Relaxed surfaces of Zr2B2In (P-6m2)

Miller indices refer to the conventional cell with roughly a = 3.2 Å, c = 8.3 Å. A slab's termination, or an adsorbate's site, needn't be the most stable one. Unless it was free, the lattice is the bulk crystal's, which may come from another functional.

A (0001) slab (4 B, 2 In and 4 Zr atoms), relaxed in r2SCAN with the first 4 atoms held:
10
Lattice="3.2335 0 0 -1.6167 2.8003 0 0 0 29.3824" pbc="T T F"
In 0 1.867 13.416
Zr 0 0 15.967
B 1.617 0.933 17.649
B 0 1.867 17.649
Zr 0 0 7.516
B 1.617 0.933 9.194
B 0 1.867 9.184
Zr 0 0 10.867
Zr 0 0 19.332
In 0 1.867 21.879
